Relaxed structures from a DFT study of Bi at the Σ9 (221)[1-10] symmetric tilt grain boundary in fcc Cu

They can include metastable forms and reference structures, such as a clean host or a free molecule. Learned potentials proposed many of the starting structures, and made any amorphous part.

A periodic cell (BiCu159), relaxed in r2SCAN with the first 24 atoms held:
160
Lattice="5.0567 7.5851 0 -5.0567 7.5851 0 0 0 24.3459" pbc="T T T"
Cu 0 0.867 0.545
Cu -2.528 8.452 0.545
Cu 0 8.452 0.545
Cu 2.528 8.452 0.545
Cu -1.264 2.915 1.049
Cu 1.264 2.915 1.049
Cu -1.264 10.5 1.049
Cu 1.264 10.5 1.049
Cu -2.529 5.087 1.557
Cu 0 5.087 1.557
Cu 2.529 5.087 1.557
Cu 0 12.672 1.557
Cu -3.793 8.88 22.789
Cu -1.264 8.88 22.789
Cu 1.264 8.88 22.789
Cu 3.793 8.88 22.789
Cu -2.529 6.708 23.297
Cu 0 6.707 23.297
Cu 2.529 6.708 23.297
Cu 0 14.293 23.297
Cu -1.264 4.66 23.801
Cu 1.264 4.66 23.801
Cu -1.264 12.245 23.801
Cu 1.264 12.245 23.801
Cu -3.79 7.143 2.204
Cu -1.261 7.143 2.203
Cu 1.268 7.141 2.202
Cu 3.796 7.141 2.202
Cu 0.006 1.674 2.847
Cu -2.521 9.261 2.848
Cu 0.01 9.259 2.847
Cu 2.537 9.258 2.848
Cu -1.258 3.809 3.372
Cu 1.271 3.809 3.374
Cu -1.256 11.394 3.375
Cu 1.272 11.394 3.371
Cu -2.519 5.905 3.964
Cu 0.009 5.905 3.967
Cu 2.538 5.904 3.97
Cu 0.008 13.49 3.968
Cu -3.781 7.999 4.599
Cu -1.25 7.998 4.597
Cu 1.278 7.994 4.599
Cu 3.805 7.994 4.6
Cu 0.013 2.533 5.17
Cu -2.515 10.119 5.175
Cu 0.015 10.118 5.169
Cu 2.542 10.119 5.17
Cu 1.281 4.647 5.745
Cu -1.249 4.65 5.738
Cu -1.25 12.233 5.745
Cu 1.279 12.235 5.737
Cu -2.508 6.744 6.351
Cu 0.021 6.74 6.364
Cu 2.547 6.738 6.372
Cu 0.018 14.326 6.366
Cu -3.779 8.839 6.965
Cu -1.24 8.838 6.964
Cu 1.286 8.836 6.961
Cu 3.809 8.836 6.962
Cu 0.015 3.386 7.5
Cu -2.508 10.962 7.521
Cu 0.027 10.971 7.5
Cu 2.549 10.974 7.506
Cu -1.247 5.5 8.119
Cu 1.288 5.488 8.133
Cu -1.24 13.073 8.133
Cu 1.296 13.086 8.118
Cu -2.504 7.573 8.746
Cu -5.041 7.564 8.779
Cu 0.034 7.562 8.776
Cu 2.553 7.556 8.778
Cu -1.252 2.123 9.275
Cu 1.257 2.141 9.284
Cu -1.198 9.725 9.283
Cu 1.309 9.706 9.275
Cu 0.003 4.249 9.84
Cu 0.06 11.834 9.836
Cu -2.498 4.247 9.872
Cu 2.56 4.246 9.874
Cu -3.793 6.233 10.582
Cu -1.205 6.23 10.579
Cu 1.301 6.25 10.613
Cu 3.816 6.251 10.614
Cu -0.08 0.889 11.124
Cu 0.167 8.47 11.128
Cu 2.571 8.461 11.109
Bi -2.482 8.559 11.491
Cu -1.267 2.976 11.589
Cu 1.174 3.196 11.623
Cu 1.341 10.559 11.588
Cu -1.097 10.789 11.622
Cu 0.009 6.662 12.721
Cu 2.54 6.729 12.722
Cu 0.013 14.251 12.72
Cu -2.518 6.409 12.779
Cu -1.184 4.555 13.323
Cu 1.204 12.14 13.317
Cu 1.304 4.705 13.363
Cu -1.282 12.291 13.362
Cu 0.031 2.442 13.736
Cu 0.009 10.024 13.736
Cu 2.548 10.013 13.722
Cu -2.509 10.138 13.812
Cu -3.759 7.97 14.416
Cu -1.271 7.968 14.417
Cu 1.262 7.986 14.412
Cu 3.822 7.987 14.412
Cu -2.517 5.834 15.102
Cu -0.007 5.897 15.088
Cu 2.54 5.927 15.109
Cu 0.031 13.483 15.087
Cu -1.253 3.712 15.614
Cu 1.267 3.755 15.622
Cu -1.24 11.341 15.621
Cu 1.278 11.298 15.611
Cu 0.022 1.642 16.179
Cu -2.518 9.243 16.189
Cu 0 9.227 16.179
Cu 2.539 9.218 16.18
Cu -3.773 7.152 16.833
Cu -1.265 7.152 16.832
Cu 1.264 7.156 16.838
Cu 3.811 7.157 16.838
Cu -2.519 5.013 17.411
Cu 0.004 5.025 17.402
Cu 2.539 5.029 17.408
Cu 0.017 12.611 17.401
Cu -1.254 2.903 17.972
Cu 1.272 2.916 17.977
Cu -1.255 10.501 17.977
Cu 1.271 10.489 17.971
Cu 0.012 0.833 18.598
Cu -2.521 8.423 18.601
Cu 0.003 8.417 18.598
Cu 2.536 8.415 18.599
Cu -3.784 6.312 19.182
Cu -1.258 6.311 19.181
Cu 1.27 6.311 19.182
Cu 3.802 6.311 19.181
Cu -2.522 4.179 19.748
Cu 0.005 4.183 19.747
Cu 0.008 11.768 19.746
Cu 2.535 4.184 19.75
Cu -1.259 2.095 20.375
Cu 1.268 2.099 20.377
Cu -1.259 9.683 20.378
Cu 1.268 9.68 20.374
Cu 0.005 0.008 20.975
Cu -2.524 7.593 20.974
Cu 0.005 7.592 20.975
Cu 2.533 7.591 20.975
Cu -1.261 5.457 21.498
Cu 1.267 5.457 21.499
Cu -1.259 13.043 21.498
Cu 1.268 13.043 21.498
Cu 0 3.343 22.143
Cu -2.527 10.929 22.143
Cu 0.002 10.928 22.143
Cu 2.53 10.927 22.144

A periodic cell (BiCu159), relaxed in r2SCAN with the first 24 atoms held:
160
Lattice="5.0567 7.5851 0 -5.0567 7.5851 0 0 0 24.3459" pbc="T T T"
Cu 0 0.867 0.545
Cu -2.528 8.452 0.545
Cu 0 8.452 0.545
Cu 2.528 8.452 0.545
Cu -1.264 2.915 1.049
Cu 1.264 2.915 1.049
Cu -1.264 10.5 1.049
Cu 1.264 10.5 1.049
Cu -2.529 5.087 1.557
Cu 0 5.087 1.557
Cu 2.529 5.087 1.557
Cu 0 12.672 1.557
Cu -3.793 8.88 22.789
Cu -1.264 8.88 22.789
Cu 1.264 8.88 22.789
Cu 3.793 8.88 22.789
Cu -2.529 6.708 23.297
Cu 0 6.707 23.297
Cu 2.529 6.708 23.297
Cu 0 14.293 23.297
Cu -1.264 4.66 23.801
Cu 1.264 4.66 23.801
Cu -1.264 12.245 23.801
Cu 1.264 12.245 23.801
Cu -3.789 7.133 2.199
Cu -1.261 7.129 2.2
Cu 1.266 7.133 2.2
Cu 3.795 7.136 2.2
Cu 0.008 1.663 2.849
Cu -2.521 9.243 2.84
Cu 0.006 9.242 2.84
Cu 2.533 9.248 2.85
Cu -1.257 3.792 3.378
Cu 1.271 3.793 3.371
Cu -1.257 11.376 3.362
Cu 1.27 11.377 3.37
Cu -2.521 5.879 3.971
Cu 0.008 5.879 3.972
Cu 2.537 5.886 3.962
Cu 0.008 13.471 3.961
Cu -3.78 7.967 4.594
Cu -1.254 7.962 4.591
Cu 1.273 7.966 4.594
Cu 3.803 7.976 4.597
Cu 0.013 2.51 5.177
Cu -2.516 10.081 5.151
Cu 0.012 10.082 5.15
Cu 2.539 10.095 5.176
Cu 1.278 4.614 5.744
Cu -1.25 12.191 5.713
Cu 1.279 12.198 5.744
Cu -1.251 4.614 5.761
Cu -2.51 6.697 6.372
Cu 0.015 6.696 6.372
Cu 2.541 6.701 6.356
Cu 0.02 14.287 6.356
Cu -3.773 8.799 6.944
Cu -1.247 8.786 6.941
Cu 1.28 8.797 6.944
Cu 3.81 8.809 6.959
Cu 0.016 3.344 7.536
Cu -2.513 10.901 7.476
Cu 0.02 10.899 7.474
Cu 2.547 10.928 7.535
Cu 1.271 5.441 8.142
Cu -1.243 12.989 8.056
Cu 1.299 13.026 8.14
Cu -1.244 5.445 8.165
Cu -5.017 7.541 8.731
Cu 2.534 7.54 8.731
Cu -2.5 7.526 8.768
Cu 0.016 7.526 8.768
Cu 1.27 2.044 9.284
Cu -1.24 2.067 9.31
Cu -1.24 9.633 9.27
Cu 1.307 9.628 9.283
Cu 2.482 4.064 9.803
Cu 0.101 11.646 9.801
Cu -2.482 4.191 9.921
Cu 0.008 4.194 9.922
Cu -3.649 6.269 10.633
Cu -1.237 6.262 10.639
Cu 1.177 6.27 10.636
Bi 3.822 6.07 10.783
Cu -2.481 8.479 11.121
Cu 0.016 8.48 11.121
Cu 0.079 0.923 11.159
Cu 2.514 8.509 11.157
Cu -1.235 2.938 11.634
Cu 1.297 2.958 11.633
Cu -1.236 10.55 11.626
Cu 1.288 10.542 11.635
Cu -2.479 6.772 12.763
Cu -0.01 6.773 12.764
Cu 2.445 6.827 12.876
Cu 0.125 14.409 12.88
Cu -1.244 4.687 13.231
Cu 1.269 4.692 13.257
Cu -1.243 12.282 13.34
Cu 1.3 12.274 13.262
Cu 0.026 2.493 13.732
Cu -2.501 10.116 13.746
Cu 0.018 10.114 13.747
Cu 2.549 10.077 13.733
Cu -3.738 8.084 14.488
Cu -1.245 8.073 14.451
Cu 1.25 8.082 14.49
Cu 3.813 8.061 14.482
Cu -2.507 5.931 15.06
Cu 0.012 5.931 15.06
Cu 2.537 5.929 15.11
Cu 0.026 13.514 15.113
Cu -1.248 3.784 15.563
Cu 1.278 3.785 15.579
Cu -1.247 11.373 15.617
Cu 1.283 11.37 15.582
Cu 0.018 1.714 16.213
Cu -2.506 9.303 16.222
Cu 0.01 9.301 16.222
Cu 2.543 9.298 16.214
Cu -3.773 7.196 16.843
Cu -1.251 7.193 16.825
Cu 1.272 7.195 16.844
Cu 3.805 7.197 16.85
Cu -2.515 5.058 17.382
Cu 0.011 5.059 17.381
Cu 2.538 5.058 17.408
Cu 0.015 12.643 17.409
Cu -1.252 2.959 17.975
Cu 1.276 2.959 17.982
Cu -1.252 10.542 17.997
Cu 1.276 10.543 17.983
Cu 0.011 0.869 18.606
Cu -2.516 8.451 18.606
Cu 0.008 8.45 18.606
Cu 2.537 8.454 18.606
Cu -3.782 6.337 19.18
Cu -1.255 6.336 19.171
Cu 1.271 6.337 19.18
Cu 3.801 6.339 19.185
Cu -2.519 4.211 19.745
Cu 0.008 4.211 19.744
Cu 2.536 4.211 19.757
Cu 0.009 11.795 19.757
Cu -1.259 2.12 20.377
Cu 1.27 2.12 20.378
Cu -1.259 9.703 20.384
Cu 1.269 9.704 20.379
Cu 0.005 0.024 20.976
Cu -2.523 7.607 20.974
Cu 0.004 7.607 20.974
Cu 2.532 7.609 20.975
Cu -1.26 5.471 21.496
Cu 1.267 5.472 21.499
Cu -1.26 13.057 21.502
Cu 1.27 13.056 21.5
Cu 0.002 3.352 22.142
Cu -2.527 10.936 22.148
Cu 0.002 10.936 22.147
Cu 2.531 10.936 22.143

A periodic cell (BiCu159), relaxed in r2SCAN with the first 24 atoms held:
160
Lattice="5.0567 7.5851 0 -5.0567 7.5851 0 0 0 24.3459" pbc="T T T"
Cu 0 0.867 0.545
Cu -2.528 8.452 0.545
Cu 0 8.452 0.545
Cu 2.528 8.452 0.545
Cu -1.264 2.915 1.049
Cu 1.264 2.915 1.049
Cu -1.264 10.5 1.049
Cu 1.264 10.5 1.049
Cu -2.529 5.087 1.557
Cu 0 5.087 1.557
Cu 2.529 5.087 1.557
Cu 0 12.672 1.557
Cu -3.793 8.88 22.789
Cu -1.264 8.88 22.789
Cu 1.264 8.88 22.789
Cu 3.793 8.88 22.789
Cu -2.529 6.708 23.297
Cu 0 6.707 23.297
Cu 2.529 6.708 23.297
Cu 0 14.293 23.297
Cu -1.264 4.66 23.801
Cu 1.264 4.66 23.801
Cu -1.264 12.245 23.801
Cu 1.264 12.245 23.801
Cu -3.789 7.134 2.196
Cu -1.261 7.132 2.192
Cu 1.267 7.134 2.197
Cu 3.796 7.134 2.199
Cu 0.008 1.661 2.848
Cu -2.521 9.247 2.837
Cu 0.009 9.246 2.837
Cu 2.538 9.246 2.847
Cu -1.256 3.788 3.371
Cu 1.27 3.792 3.367
Cu -1.256 11.38 3.364
Cu 1.274 11.377 3.366
Cu -2.517 5.88 3.957
Cu 0.007 5.88 3.958
Cu 2.535 5.886 3.962
Cu 0.011 13.472 3.962
Cu -3.778 7.97 4.59
Cu -1.252 7.966 4.574
Cu 1.275 7.969 4.59
Cu 3.805 7.97 4.598
Cu -2.515 10.091 5.147
Cu 0.015 10.09 5.146
Cu 0.014 2.502 5.172
Cu 2.542 10.088 5.172
Cu -1.249 4.608 5.74
Cu 1.276 4.614 5.731
Cu -1.249 12.205 5.725
Cu 1.283 12.198 5.729
Cu -2.506 6.692 6.341
Cu 0.015 6.693 6.342
Cu 2.543 6.704 6.358
Cu 0.022 14.289 6.357
Cu -3.772 8.796 6.949
Cu -1.244 8.788 6.901
Cu 1.284 8.796 6.947
Cu 3.813 8.796 6.966
Cu 0.018 3.34 7.518
Cu -2.513 10.924 7.475
Cu 0.025 10.923 7.473
Cu 2.551 10.926 7.518
Cu -1.241 5.426 8.135
Cu 1.27 5.442 8.113
Cu -1.24 13.031 8.108
Cu 1.306 13.028 8.109
Cu -2.503 7.497 8.717
Cu 0.024 7.497 8.718
Cu 2.551 7.501 8.763
Cu 0.028 15.086 8.763
Cu -1.236 9.613 9.168
Cu -1.236 2.069 9.289
Cu 1.273 2.067 9.271
Cu 1.312 9.65 9.268
Cu 2.501 4.218 9.793
Cu 0.089 11.804 9.79
Cu -2.481 4.189 9.908
Cu 0.013 4.189 9.908
Cu -3.76 6.209 10.615
Cu -1.234 6.223 10.606
Cu 1.292 6.21 10.616
Cu 3.822 6.214 10.606
Cu -2.547 8.339 11.008
Cu 0.097 8.338 11.008
Cu 0.018 0.801 11.073
Cu 2.59 8.385 11.073
Cu -1.228 2.87 11.63
Cu 1.172 2.877 11.637
Cu 1.429 10.461 11.634
Bi -1.227 10.553 11.688
Cu -2.507 6.72 12.73
Cu 0.005 6.722 12.732
Cu 2.53 6.722 12.735
Cu 0.025 14.307 12.735
Cu -1.25 4.657 13.209
Cu 1.262 4.671 13.26
Cu 1.296 12.253 13.26
Cu -1.25 12.359 13.474
Cu 0.002 2.506 13.785
Cu 2.571 10.089 13.785
Cu -2.573 10.129 13.933
Cu 0.088 10.126 13.939
Cu -3.772 8.031 14.422
Cu -1.249 8.044 14.435
Cu 1.276 8.027 14.425
Cu 3.809 8.017 14.421
Cu -2.499 5.928 15.054
Cu -0.002 5.927 15.055
Cu 2.508 5.948 15.112
Cu 0.05 13.533 15.111
Cu -1.249 3.798 15.592
Cu 1.26 3.814 15.635
Cu 1.3 11.401 15.636
Cu -1.249 11.386 15.702
Cu 0.013 1.692 16.188
Cu -2.515 9.272 16.237
Cu 0.012 9.272 16.239
Cu 2.541 9.276 16.189
Cu -3.771 7.193 16.839
Cu -1.254 7.184 16.835
Cu 1.266 7.192 16.84
Cu 3.804 7.195 16.839
Cu -2.512 5.07 17.403
Cu 0.007 5.069 17.403
Cu 2.534 5.071 17.431
Cu 0.017 12.658 17.432
Cu -1.254 2.95 17.966
Cu 1.272 2.951 17.987
Cu -1.254 10.534 18.021
Cu 1.276 10.537 17.988
Cu 0.01 0.867 18.599
Cu -2.518 8.445 18.614
Cu 0.006 8.445 18.614
Cu 2.534 8.451 18.6
Cu -3.782 6.342 19.191
Cu -1.256 6.337 19.188
Cu 1.271 6.341 19.191
Cu 3.801 6.345 19.191
Cu -2.52 4.207 19.748
Cu 0.005 4.207 19.749
Cu 2.533 4.209 19.764
Cu 0.009 11.795 19.765
Cu -1.259 2.117 20.372
Cu 1.269 2.117 20.381
Cu -1.26 9.7 20.393
Cu 1.268 9.702 20.381
Cu 0.005 0.025 20.978
Cu -2.523 7.607 20.981
Cu 0.005 7.606 20.98
Cu 2.533 7.61 20.978
Cu -1.26 5.468 21.501
Cu 1.266 5.47 21.503
Cu -1.261 13.057 21.504
Cu 1.27 13.055 21.503
Cu 0 3.349 22.145
Cu 2.531 10.934 22.144
Cu -2.528 10.936 22.151
Cu 0.002 10.936 22.151

A periodic cell (BiCu159), relaxed in r2SCAN with the first 24 atoms held:
160
Lattice="5.0567 7.5851 0 -5.0567 7.5851 0 0 0 24.3459" pbc="T T T"
Cu 0 0.867 0.545
Cu -2.528 8.452 0.545
Cu 0 8.452 0.545
Cu 2.528 8.452 0.545
Cu -1.264 2.915 1.049
Cu 1.264 2.915 1.049
Cu -1.264 10.5 1.049
Cu 1.264 10.5 1.049
Cu -2.529 5.087 1.557
Cu 0 5.087 1.557
Cu 2.529 5.087 1.557
Cu 0 12.672 1.557
Cu -3.793 8.88 22.789
Cu -1.264 8.88 22.789
Cu 1.264 8.88 22.789
Cu 3.793 8.88 22.789
Cu -2.529 6.708 23.297
Cu 0 6.707 23.297
Cu 2.529 6.708 23.297
Cu 0 14.293 23.297
Cu -1.264 4.66 23.801
Cu 1.264 4.66 23.801
Cu -1.264 12.245 23.801
Cu 1.264 12.245 23.801
Cu -3.789 7.136 2.204
Cu -1.262 7.136 2.204
Cu 1.266 7.139 2.205
Cu 3.796 7.139 2.205
Cu 0.007 1.67 2.849
Cu -2.522 9.254 2.843
Cu 0.005 9.254 2.848
Cu 2.535 9.256 2.852
Cu -1.257 3.801 3.379
Cu 1.272 3.804 3.371
Cu -1.257 11.388 3.37
Cu 1.272 11.386 3.379
Cu -2.521 5.89 3.976
Cu 0.006 5.892 3.972
Cu 2.537 5.897 3.97
Cu 0.01 13.477 3.971
Cu -3.778 7.983 4.595
Cu -1.256 7.983 4.595
Cu 1.274 7.987 4.6
Cu 3.806 7.988 4.601
Cu 0.015 2.525 5.174
Cu -2.514 10.107 5.158
Cu 0.012 10.11 5.173
Cu 2.542 10.111 5.184
Cu 1.275 4.629 5.746
Cu -1.247 12.212 5.745
Cu -1.252 4.627 5.765
Cu 1.28 12.212 5.765
Cu -2.513 6.713 6.373
Cu 0.004 6.725 6.356
Cu 2.545 6.724 6.362
Cu 0.029 14.31 6.355
Cu -3.77 8.828 6.945
Cu -1.249 8.828 6.945
Cu 1.28 8.829 6.96
Cu 3.814 8.829 6.96
Cu 0.01 3.359 7.541
Cu -2.51 10.936 7.503
Cu 0.028 10.941 7.54
Cu 2.547 10.944 7.553
Cu 1.244 5.487 8.099
Cu -1.201 13.07 8.098
Cu -1.255 5.454 8.168
Cu 1.297 13.037 8.168
Cu -2.505 7.542 8.745
Cu -5.017 7.551 8.731
Cu 0.008 7.552 8.733
Cu 2.553 7.567 8.743
Cu 1.252 2.037 9.294
Cu -1.247 2.085 9.318
Cu -1.203 9.621 9.294
Cu 1.298 9.669 9.318
Cu -2.5 4.199 9.975
Cu -0.074 4.202 9.971
Cu 0.13 11.784 9.974
Bi 2.556 4.265 10.186
Cu -3.744 6.274 10.606
Cu -1.256 6.277 10.607
Cu 1.218 6.433 10.588
Cu 3.897 6.432 10.585
Cu 0.029 0.837 11.107
Cu -2.494 8.399 11.087
Cu 0.038 8.425 11.11
Cu 2.563 8.453 11.139
Cu -1.244 2.874 11.678
Cu 1.311 10.459 11.679
Cu 1.222 2.731 11.809
Cu -1.158 10.321 11.807
Cu -2.51 6.703 12.733
Cu 0.012 6.693 12.735
Cu 2.548 6.686 12.722
Cu 0.026 14.276 12.733
Cu -1.251 4.652 13.245
Cu 1.288 12.237 13.245
Cu 1.272 4.636 13.287
Cu -1.233 12.22 13.289
Cu -0.014 2.501 13.846
Cu 0.061 10.083 13.847
Cu 2.552 10.074 13.785
Cu -2.503 10.094 13.852
Cu -3.775 8.024 14.409
Cu -1.243 8.022 14.412
Cu 1.287 8.001 14.41
Cu 3.809 8.002 14.407
Cu -2.512 5.91 15.051
Cu 0.012 5.904 15.058
Cu 2.545 5.898 15.056
Cu 0.022 13.49 15.057
Cu -1.256 3.783 15.607
Cu 1.276 3.775 15.627
Cu -1.241 11.36 15.628
Cu 1.29 11.368 15.608
Cu 0.012 1.668 16.204
Cu -2.513 9.254 16.212
Cu 0.02 9.252 16.205
Cu 2.544 9.256 16.184
Cu -3.781 7.168 16.815
Cu -1.251 7.167 16.816
Cu 1.279 7.166 16.816
Cu 3.804 7.166 16.815
Cu 0.011 5.049 17.398
Cu 2.541 5.048 17.399
Cu -2.516 5.052 17.396
Cu 0.015 12.634 17.398
Cu -1.255 2.935 17.972
Cu 1.274 2.934 17.983
Cu -1.251 10.519 17.983
Cu 1.278 10.52 17.973
Cu 0.009 0.846 18.594
Cu -2.519 8.428 18.597
Cu 0.01 8.43 18.594
Cu 2.538 8.433 18.589
Cu -3.783 6.327 19.176
Cu -1.254 6.327 19.176
Cu 1.274 6.327 19.175
Cu 3.802 6.327 19.175
Cu -2.52 4.198 19.744
Cu 0.007 4.198 19.746
Cu 2.537 4.199 19.747
Cu 0.009 11.783 19.746
Cu -1.259 2.107 20.37
Cu 1.269 2.107 20.374
Cu -1.259 9.691 20.374
Cu 1.27 9.691 20.371
Cu 0.005 0.016 20.973
Cu -2.523 7.6 20.974
Cu 0.005 7.6 20.973
Cu 2.534 7.602 20.971
Cu -1.26 5.466 21.497
Cu 1.268 5.466 21.496
Cu -1.26 13.05 21.497
Cu 1.268 13.051 21.497
Cu 0.001 3.347 22.141
Cu -2.527 10.933 22.14
Cu 0.002 10.933 22.14
Cu 2.53 10.932 22.139

A periodic cell (BiCu159), relaxed in r2SCAN with the first 24 atoms held:
160
Lattice="5.0567 7.5851 0 -5.0567 7.5851 0 0 0 24.3459" pbc="T T T"
Cu 0 0.867 0.545
Cu -2.528 8.452 0.545
Cu 0 8.452 0.545
Cu 2.528 8.452 0.545
Cu -1.264 2.915 1.049
Cu 1.264 2.915 1.049
Cu -1.264 10.5 1.049
Cu 1.264 10.5 1.049
Cu -2.529 5.087 1.557
Cu 0 5.087 1.557
Cu 2.529 5.087 1.557
Cu 0 12.672 1.557
Cu -3.793 8.88 22.789
Cu -1.264 8.88 22.789
Cu 1.264 8.88 22.789
Cu 3.793 8.88 22.789
Cu -2.529 6.708 23.297
Cu 0 6.707 23.297
Cu 2.529 6.708 23.297
Cu 0 14.293 23.297
Cu -1.264 4.66 23.801
Cu 1.264 4.66 23.801
Cu -1.264 12.245 23.801
Cu 1.264 12.245 23.801
Cu -3.77 7.132 2.194
Cu -1.242 7.133 2.197
Cu 1.287 7.139 2.203
Cu 3.814 7.138 2.202
Cu 0.039 1.657 2.843
Cu -2.489 9.244 2.837
Cu 0.04 9.245 2.849
Cu 2.567 9.248 2.854
Cu -1.218 3.787 3.376
Cu 1.311 3.789 3.364
Cu -1.215 11.376 3.367
Cu 1.314 11.373 3.38
Cu -2.465 5.884 3.965
Cu 0.06 5.886 3.957
Cu 2.591 5.885 3.952
Cu 0.065 13.471 3.958
Cu -3.713 7.968 4.585
Cu -1.189 7.969 4.595
Cu 1.34 7.973 4.606
Cu 3.87 7.974 4.607
Cu 0.088 2.493 5.157
Cu -2.439 10.078 5.15
Cu 0.084 10.085 5.17
Cu 2.616 10.081 5.196
Cu -1.162 4.617 5.735
Cu 1.368 4.611 5.709
Cu -1.157 12.203 5.719
Cu 1.372 12.205 5.744
Cu 2.651 6.707 6.346
Cu -2.411 6.711 6.362
Cu 0.113 6.714 6.356
Cu 0.125 14.302 6.354
Cu -3.656 8.788 6.951
Cu -1.142 8.785 6.975
Cu 1.377 8.79 6.979
Cu 3.919 8.793 6.996
Cu 0.14 3.305 7.463
Cu -2.38 10.904 7.459
Cu 0.147 10.918 7.492
Cu 2.681 10.921 7.528
Cu 1.404 5.426 8.041
Cu -3.626 5.468 8.123
Cu -1.125 5.465 8.1
Cu -1.06 13.007 8.075
Cu -4.818 7.549 8.795
Cu -2.374 7.516 8.842
Cu 0.085 7.5 8.83
Cu -3.566 9.647 9.29
Cu -1.042 9.645 9.305
Cu 1.428 9.722 9.303
Cu -1.038 2.112 9.4
Bi 2.701 7.381 9.509
Cu 2.731 4.139 9.734
Cu 0.18 4.172 9.694
Cu 0.238 11.769 9.822
Cu -2.342 4.238 9.858
Cu -3.736 6.237 10.658
Cu -1.178 6.209 10.657
Cu 1.219 5.718 11.064
Cu 0.488 0.985 11.247
Cu 0.436 8.441 11.244
Cu -2.098 8.499 11.201
Cu -1.135 13.208 11.158
Cu 1.62 3.123 11.576
Cu -0.865 3.278 11.593
Cu -0.93 10.629 11.595
Cu 1.605 10.589 11.613
Cu 3.215 8.726 12.006
Cu 2.339 6.723 12.844
Cu -2.728 6.832 12.758
Cu -0.221 6.776 12.799
Cu -0.155 14.493 12.821
Cu 0.971 12.321 13.14
Cu 0.982 4.642 13.305
Cu -1.555 4.736 13.273
Cu -1.522 12.213 13.333
Cu -0.093 2.432 13.71
Cu -2.605 10.034 13.745
Cu -0.068 10.085 13.766
Cu 2.425 10.162 13.841
Cu -1.388 8.046 14.477
Cu -3.909 8.053 14.51
Cu 1.134 8.06 14.451
Cu 3.63 8.061 14.498
Cu -2.69 5.932 15.064
Cu -0.143 5.926 15.091
Cu 2.374 5.901 15.118
Cu -0.158 13.504 15.071
Cu 1.161 3.75 15.582
Cu -1.349 3.796 15.59
Cu -1.372 11.347 15.612
Cu 1.149 11.4 15.572
Cu -0.111 1.702 16.225
Cu -2.628 9.279 16.231
Cu -0.098 9.29 16.214
Cu 2.416 9.308 16.233
Cu -3.903 7.178 16.845
Cu -1.368 7.182 16.841
Cu 1.162 7.196 16.838
Cu 3.685 7.189 16.845
Cu 2.442 5.045 17.41
Cu -2.611 5.055 17.391
Cu -0.075 5.054 17.398
Cu -0.089 12.639 17.397
Cu 1.188 2.948 17.989
Cu -1.338 2.958 17.987
Cu -1.341 10.533 17.994
Cu 1.183 10.547 17.983
Cu -0.072 0.861 18.612
Cu -2.601 8.442 18.61
Cu -0.072 8.448 18.606
Cu 2.456 8.453 18.61
Cu -3.854 6.331 19.18
Cu -1.322 6.332 19.179
Cu 1.205 6.338 19.18
Cu 3.731 6.335 19.181
Cu -2.578 4.208 19.751
Cu -0.048 4.208 19.754
Cu 2.478 4.206 19.759
Cu -0.051 11.793 19.754
Cu -1.306 2.117 20.381
Cu 1.222 2.115 20.383
Cu -1.308 9.699 20.383
Cu 1.22 9.703 20.378
Cu -2.562 7.604 20.976
Cu -0.033 7.607 20.976
Cu 2.495 7.608 20.976
Cu 5.023 7.605 20.977
Cu -1.289 5.47 21.499
Cu 1.239 5.472 21.5
Cu -1.289 13.056 21.501
Cu 1.239 13.054 21.5
Cu -0.015 3.35 22.147
Cu -2.543 10.935 22.149
Cu -0.015 10.935 22.146
Cu 2.514 10.935 22.145
